Relaxed surfaces of CaGeN2 (I-42d)

Miller indices refer to the conventional cell with roughly a = 5.4 Å, c = 7.2 Å. A slab's termination, or an adsorbate's site, needn't be the most stable one. Unless it was free, the lattice is the bulk crystal's, which may come from another functional.

A (110) slab (6 Ca, 6 Ge and 12 N atoms), relaxed in r2SCAN:
24
Lattice="5.2497 0 0 -0.3471 5.2382 0 0 0 25.2031" pbc="T T F"
N 4.115 5.141 7.496
Ca 4.914 2.382 7.614
Ge 2.842 0.131 8.12
N 1.881 1.69 8.204
N 1.931 4.355 9.519
Ca -0.243 5.235 9.712
Ge 2.42 2.592 9.758
N 4.222 2.149 9.992
N 1.592 2.134 11.356
Ge 5.057 2.575 11.631
Ca 2.682 0.034 11.692
N 4.472 4.309 11.973
N 4.646 1.69 13.23
Ca 2.508 2.653 13.511
Ge 4.884 5.194 13.572
N 1.419 4.753 13.847
N 4.048 4.769 15.211
Ge 2.246 5.211 15.446
Ca -0.069 2.616 15.491
N 2.104 1.736 15.684
N 1.707 4.31 16.999
Ge 2.668 2.75 17.084
Ca 4.741 5.001 17.589
N 4.289 2.522 17.707

A (110) slab (10 Ca, 10 Ge and 20 N atoms), relaxed in r2SCAN with the first 16 atoms held:
40
Lattice="5.2497 0 0 -0.3471 5.2382 0 0 0 32.8688" pbc="T T F"
N 4.683 1.759 13.259
Ge 0 0 13.56
Ca 2.451 2.619 13.56
N 1.446 4.789 13.86
N 4.07 4.789 15.176
Ge 2.625 0 15.476
Ca -0.174 2.619 15.476
N 2.058 1.759 15.777
N 1.884 4.378 17.092
Ca 0 0 17.393
Ge 2.451 2.619 17.393
N 4.244 2.17 17.693
N 1.619 2.17 19.009
Ca 2.625 0 19.309
Ge -0.174 2.619 19.309
N 4.509 4.378 19.61
N 4.128 5.175 7.494
Ca 4.928 2.425 7.619
Ge 2.857 0.156 8.12
N 1.891 1.712 8.211
N 1.94 4.374 9.512
Ca 0.131 0.052 9.705
Ge 2.432 2.614 9.763
N 4.234 2.185 10.001
N 1.605 2.159 11.363
Ge 5.069 2.623 11.635
Ca 2.684 0.026 11.69
N 4.523 4.377 11.946
N 4.697 1.758 20.922
Ge 5.242 0.004 21.234
Ca 2.511 2.645 21.179
N 1.431 4.778 21.506
N 4.061 4.804 22.868
Ge 2.259 5.233 23.106
Ca -0.043 2.671 23.164
N 2.114 1.755 23.357
Ge 2.683 2.775 24.749
N 1.717 4.332 24.658
Ca 4.754 5.044 25.25
N 4.302 2.556 25.375
